Relaxed surfaces of Ba2HfTaO6 (P4/mmm)

Miller indices refer to the conventional cell with roughly a = 4.1 Å, c = 8.3 Å. A slab's termination, or an adsorbate's site, needn't be the most stable one. Unless it was free, the lattice is the bulk crystal's, which may come from another functional.

A (001) slab (4 Ba, 2 Hf, 12 O and 2 Ta atoms), relaxed in r2SCAN with the first 10 atoms held:
20
Lattice="4.1328 0 0 0 4.1328 0 0 0 30.2711" pbc="T T F"
Ta 0 0 12.038
O 2.066 0 12.038
O 0 2.066 12.038
O 0 0 14.065
Ba 2.066 2.066 14.096
Hf 0 0 16.175
O 2.066 0 16.175
O 0 2.066 16.175
O 0 0 18.286
Ba 2.066 2.066 18.255
O 2.066 0 7.947
O 0 2.066 7.947
Hf 0 0 7.997
Ba 2.066 2.066 9.877
O 0 0 9.984
Ta 0 0 20.331
O 2.066 0 20.313
O 0 2.066 20.313
O 0 0 22.262
Ba 2.066 2.066 22.309

A (100) slab (6 Ba, 3 Hf, 18 O and 3 Ta atoms), relaxed in r2SCAN with the first 10 atoms held:
30
Lattice="4.1328 0 0 0 8.2755 0 0 0 26.1319" pbc="T T F"
O 0 0 12.033
Ba 2.066 2.08 12.033
O 0 4.138 12.033
Ba 2.066 6.196 12.033
Hf 0 0 14.099
O 2.066 0 14.099
O 0 2.111 14.099
Ta 0 4.138 14.099
O 2.066 4.138 14.099
O 0 6.165 14.099
O 0 0 7.891
Ba 2.066 2.032 7.93
Ba 2.066 6.244 7.93
O 0 4.138 8.025
Hf 0 0 9.915
O 2.066 0 9.935
Ta 0 4.138 9.946
O 0 2.104 9.962
O 2.066 4.138 9.983
O 0 6.171 9.962
O 0 4.138 16.141
O 0 0 16.228
Ba 2.066 2.071 16.228
Ba 2.066 6.204 16.228
Ta 0 4.138 18.063
O 2.066 4.138 18.132
Hf 0 0 18.194
O 0 2.134 18.193
O 0 6.141 18.193
O 2.066 0 18.3

A (101) slab (6 Ba, 3 Hf, 18 O and 3 Ta atoms), relaxed in r2SCAN with the first 10 atoms held:
30
Lattice="4.1328 0 0 0 9.2501 0 0 0 25.9726" pbc="T T F"
Ba 2.066 2.773 11.597
O 0 7.446 11.621
Ta 0 0.009 12.527
O 2.066 0.009 12.527
O 0 4.634 12.527
O 0 1.822 13.432
Ba 2.066 6.495 13.456
Hf 0 3.711 14.375
O 2.066 3.711 14.375
O 0 8.336 14.375
O 0 0.11 8.046
Ba 2.066 4.503 8.033
O 0 6.303 8.743
Ta 0 1.71 8.91
O 2.066 1.878 8.937
Ba 2.066 8.156 9.236
O 0 3.654 9.791
Hf 0 5.568 10.611
O 2.066 5.548 10.65
O 0 1.021 10.805
O 0 5.617 15.232
Ba 2.066 0.824 15.254
O 2.066 7.381 16.144
Ta 0 7.333 16.29
O 0 2.872 16.38
O 0 9.232 17.021
Ba 2.066 4.76 17.345
O 0 6.323 17.825
Hf 0 1.693 17.934
O 2.066 1.888 18.074

A (201) slab (12 Ba, 6 Hf, 36 O and 6 Ta atoms), relaxed in r2SCAN with the first 25 atoms held:
60
Lattice="4.1328 0 0 0 17.0592 0 0 0 27.3379" pbc="T T F"
O 0 1.047 11.419
Ba 2.066 9.546 11.411
Ta 0 3.013 11.91
O 2.066 3.013 11.91
O 0 11.543 11.91
O 0 4.98 12.401
Ba 2.066 13.539 12.408
Hf 0 7.028 12.912
O 2.066 7.028 12.912
O 0 15.557 12.912
Ba 2.066 0.516 13.416
O 0 9.076 13.423
O 0 2.513 13.914
Ta 0 11.042 13.914
O 2.066 11.042 13.914
Ba 2.066 4.509 14.413
O 0 13.009 14.406
O 0 6.527 14.917
Hf 0 15.057 14.917
O 2.066 15.057 14.917
O 0 0.046 15.428
Ba 2.066 8.545 15.421
Ta 0 2.012 15.919
O 2.066 2.012 15.919
O 0 10.542 15.919
O 0 6.439 7.52
O 0 12.764 8.118
O 2.066 4.41 8.191
Ta 0 4.696 8.184
Ba 2.066 14.439 8.431
Hf 0 7.957 8.923
O 0 16.581 8.892
O 2.066 7.988 9.055
Ba 2.066 1.484 9.333
O 0 10.051 9.442
Ta 0 11.965 9.775
O 0 3.485 9.885
O 2.066 12.056 9.961
O 0 13.971 10.471
Ba 2.066 5.551 10.622
Hf 0 16.031 10.826
O 0 7.508 10.89
O 2.066 16.052 10.882
O 0 3.992 16.243
Ba 2.066 12.574 16.498
O 2.066 5.985 16.921
O 0 14.401 16.912
Hf 0 6.038 16.975
O 0 8.043 17.399
O 0 1.763 17.802
O 2.066 9.977 17.909
Ba 2.066 16.707 17.897
Ta 0 10.166 17.951
Ba 2.066 3.622 18.397
O 0 11.922 18.515
O 0 5.339 18.868
O 2.066 13.953 18.884
Hf 0 14.118 18.882
Ba 2.066 7.652 19.318
O 0 15.988 19.273

A (100) slab (24 Ba, 12 Hf, 72 O and 12 Ta atoms), relaxed in r2SCAN:
120
Lattice="9.2501 0 0 1.8643 14.7894 0 0 0 28.1983" pbc="T T F"
O 7.506 4.025 7.912
Ba 4.745 4.531 7.93
Ba 8.214 6.575 7.922
O 5.465 7.077 7.909
Ba 0.868 2.991 7.961
O 1.8 5.616 8.044
Ba 2.743 8.165 8.008
O 9.457 8.971 8.047
O 8.447 1.839 9.789
Hf 7.357 3.643 9.846
Hf 5.57 7.443 9.842
O 4.521 9.259 9.782
Ta 9.254 9.345 9.849
O 1.876 0.962 9.917
Ta 3.684 1.688 9.95
O 2.787 12.937 9.924
O 5.457 2.782 9.952
O 2.717 3.728 9.994
O 9.305 4.646 10.041
Ta 1.85 5.534 9.989
O 3.642 6.455 10.024
O 7.499 8.301 9.986
O 1.865 10.122 9.995
O 8.356 11.08 10.014
O 5.629 12.036 10.022
O 9.198 13.843 10.029
O 6.478 14.761 9.986
O 6.47 5.545 10.077
O 0.964 7.38 10.1
Hf 3.749 11.151 10.082
Ta 7.401 12.952 10.118
Hf 11.066 14.723 10.052
O 0.013 0.02 11.995
Ba 6.433 0.961 12.004
O 3.724 1.909 12.047
Ba 0.941 2.8 12.026
O 7.422 3.624 12.009
Ba 4.628 4.617 11.981
Ba 8.327 6.489 11.981
O 5.529 7.475 12.018
Ba 2.744 8.307 12.032
Ba 6.537 10.131 11.996
O 3.739 11.094 12.017
Ba 10.164 11.97 12.026
O 1.865 5.539 12.07
O 9.264 9.271 12.055
O 7.414 12.935 12.055
Ba 4.653 13.899 12.054
Hf 7.414 3.702 14.034
Hf 5.542 7.401 14.047
O 4.626 0.023 14.08
O 1.893 0.95 14.084
Ta 3.699 1.865 14.098
O 8.329 1.855 14.084
O 5.519 2.77 14.11
O 2.774 3.695 14.111
O 9.289 4.649 14.102
Ta 1.855 5.553 14.109
O 6.483 5.554 14.107
O 3.672 6.46 14.121
O 10.183 7.417 14.118
O 7.45 8.345 14.115
O 4.636 9.25 14.114
Ta 9.256 9.259 14.1
O 1.826 10.165 14.089
O 8.332 11.09 14.087
O 5.596 12.043 14.096
O 2.79 12.949 14.091
Ta 7.412 12.948 14.089
O 9.229 13.854 14.077
Hf 9.235 0.006 14.151
Hf 3.722 11.096 14.164
O 3.707 1.877 16.144
O 1.856 5.541 16.144
Ba 8.346 6.505 16.145
O 7.422 12.934 16.128
O 9.222 0.08 16.18
Ba 6.437 0.912 16.166
Ba 0.979 2.736 16.202
O 7.432 3.699 16.181
Ba 4.607 4.576 16.172
O 5.57 7.415 16.203
Ba 2.74 8.355 16.195
O 9.281 9.304 16.151
Ba 6.498 10.194 16.172
O 3.729 11.018 16.189
Ba 10.186 12.012 16.217
Ba 4.634 13.884 16.217
Hf 7.442 3.756 18.116
Ta 1.843 5.557 18.08
Hf 5.509 7.329 18.147
O 2.777 12.94 18.122
O 6.521 14.774 18.098
O 1.942 0.906 18.212
O 5.558 2.728 18.203
O 2.799 3.686 18.184
O 9.322 4.641 18.176
O 3.641 6.448 18.169
O 10.171 7.367 18.212
Ta 9.241 9.083 18.249
O 1.764 10.177 18.246
O 8.274 11.123 18.205
O 5.612 12.041 18.157
Ta 7.407 12.929 18.21
O 9.199 13.849 18.174
Ta 3.697 1.95 18.349
O 6.48 5.542 18.274
O 7.433 8.357 18.281
Hf 0.013 0.048 18.356
O 8.214 1.864 18.416
O 4.754 9.234 18.409
Hf 3.664 11.037 18.352
Ba 6.436 0.771 20.191
O 3.9 1.577 20.152
Ba 6.425 10.386 20.237
O 7.357 13.01 20.154
O 3.813 11.42 20.286
Ba 10.302 11.925 20.269
Ba 4.521 13.969 20.276
O 11.022 14.472 20.289
